Relaxed crystal structures

Zn2In2S5 (P63mc), relaxed in r2SCAN+rVV10:
{"group": "P6_3mc", "cell": {"a": 3.864, "c": 30.315}, "sites": [["Zn", "2b", "1/3", "2/3", 0], ["Zn", "2b", "1/3", "2/3", 0.2538], ["In", "2a", 0, 0, 0.3763], ["In", "2b", "1/3", "2/3", 0.6433], ["S", "2b", "1/3", "2/3", 0.1096], ["S", "2b", "1/3", "2/3", 0.3273], ["S", "2b", "1/3", "2/3", 0.5207], ["S", "2b", "1/3", "2/3", 0.7255], ["S", "2b", "1/3", "2/3", 0.919]]}

ZnAl2S4 (Fd-3m), relaxed in rev-vdW-DF2:
{"group": "Fd-3m", "origin": 2, "cell": {"a": 10.04}, "sites": [["Zn", "8a", 0.125, 0.125, 0.125], ["Al", "16d", 0.5, 0.5, 0.5], ["S", "32e", 0.2594, 0.2594, 0.2594]]}
